Relaxed structures: Hf2AuN

In Hf2AuN, one Au atom in 8 was replaced by Ag, In or Sb. All runs used one cell of 32 atoms, in which the atoms and the lattice relaxed.

Hf2AuN (P63/mmc), relaxed in r2SCAN:
{"group": "P6_3/mmc", "cell": {"a": 3.248, "c": 13.876}, "sites": [["Au", "2c", "1/3", "2/3", 0.25], ["Hf", "4f", "1/3", "2/3", 0.5898], ["N", "2a", 0, 0, 0]]}

Hf2AuN (P63/mmc), relaxed in PBEsol:
{"group": "P6_3/mmc", "cell": {"a": 3.224, "c": 13.804}, "sites": [["Au", "2c", "1/3", "2/3", 0.25], ["Hf", "4f", "1/3", "2/3", 0.5896], ["N", "2a", 0, 0, 0]]}

Ag substituting for Au in Hf2AuN (P63/mmc), 1 in 8, relaxed in r2SCAN:
{"group": "P-6m2", "cell": {"a": 6.485, "c": 13.935}, "sites": [["Ag", "1a", 0, 0, 0], ["Au", "1f", "2/3", "1/3", 0.5], ["Au", "3j", 0.0017, 0.5009, 0], ["Au", "3k", 0.1667, 0.3334, 0.5], ["Hf", "2g", 0, 0, 0.3403], ["Hf", "2i", "2/3", "1/3", 0.1598], ["Hf", "6n", 0.1669, 0.3338, 0.1619], ["Hf", "6n", 0.5002, 0.0005, 0.3403], ["N", "2h", "1/3", "2/3", 0.251], ["N", "6n", 0.3344, 0.1672, 0.2509]]}

Ag substituting for Au in Hf2AuN (P63/mmc), 1 in 8, relaxed in PBEsol:
{"group": "P-6m2", "cell": {"a": 6.438, "c": 13.854}, "sites": [["Ag", "1a", 0, 0, 0], ["Au", "1f", "2/3", "1/3", 0.5], ["Au", "3j", 0.0018, 0.5009, 0], ["Au", "3k", 0.1666, 0.3332, 0.5], ["Hf", "2g", 0, 0, 0.3399], ["Hf", "2i", "2/3", "1/3", 0.1599], ["Hf", "6n", 0.167, 0.3341, 0.1619], ["Hf", "6n", 0.5003, 0.0005, 0.3401], ["N", "2h", "1/3", "2/3", 0.251], ["N", "6n", 0.3343, 0.1671, 0.2506]]}

In substituting for Au in Hf2AuN (P63/mmc), 1 in 8, relaxed in r2SCAN:
{"group": "P-6m2", "cell": {"a": 6.503, "c": 13.958}, "sites": [["Au", "1f", "2/3", "1/3", 0.5], ["Au", "3j", 0.0075, 0.5037, 0], ["Au", "3k", 0.1666, 0.3332, 0.5], ["Hf", "2g", 0, 0, 0.3416], ["Hf", "2i", "2/3", "1/3", 0.1598], ["Hf", "6n", 0.1686, 0.3373, 0.1657], ["Hf", "6n", 0.5004, 0.0008, 0.3415], ["In", "1a", 0, 0, 0], ["N", "2h", "1/3", "2/3", 0.2534], ["N", "6n", 0.3352, 0.1676, 0.252]]}

In substituting for Au in Hf2AuN (P63/mmc), 1 in 8, relaxed in PBEsol:
{"group": "P-6m2", "cell": {"a": 6.451, "c": 13.902}, "sites": [["Au", "1f", "2/3", "1/3", 0.5], ["Au", "3j", 0.0062, 0.5031, 0], ["Au", "3k", 0.1663, 0.3326, 0.5], ["Hf", "2g", 0, 0, 0.3411], ["Hf", "2i", "2/3", "1/3", 0.1603], ["Hf", "6n", 0.1688, 0.3376, 0.1657], ["Hf", "6n", 0.5004, 0.0008, 0.3414], ["In", "1a", 0, 0, 0], ["N", "2h", "1/3", "2/3", 0.2536], ["N", "6n", 0.3348, 0.1674, 0.2519]]}

Sb substituting for Au in Hf2AuN (P63/mmc), 1 in 8, relaxed in r2SCAN:
{"group": "P-6m2", "cell": {"a": 6.529, "c": 13.863}, "sites": [["Au", "1f", "2/3", "1/3", 0.5], ["Au", "3j", 0.0091, 0.5045, 0], ["Au", "3k", 0.1652, 0.3304, 0.5], ["Hf", "2g", 0, 0, 0.3394], ["Hf", "2i", "2/3", "1/3", 0.1597], ["Hf", "6n", 0.1698, 0.3396, 0.1636], ["Hf", "6n", 0.5002, 0.0003, 0.3411], ["N", "2h", "1/3", "2/3", 0.2526], ["N", "6n", 0.3356, 0.1678, 0.2504], ["Sb", "1a", 0, 0, 0]]}

Sb substituting for Au in Hf2AuN (P63/mmc), 1 in 8, relaxed in PBEsol:
{"group": "P-6m2", "cell": {"a": 6.47, "c": 13.828}, "sites": [["Au", "1f", "2/3", "1/3", 0.5], ["Au", "3j", 0.0087, 0.5044, 0], ["Au", "3k", 0.1654, 0.3308, 0.5], ["Hf", "2g", 0, 0, 0.3396], ["Hf", "2i", "2/3", "1/3", 0.1599], ["Hf", "6n", 0.1697, 0.3393, 0.1641], ["Hf", "6n", 0.5002, 0.0004, 0.3409], ["N", "2h", "1/3", "2/3", 0.2528], ["N", "6n", 0.3349, 0.1675, 0.2507], ["Sb", "1a", 0, 0, 0]]}
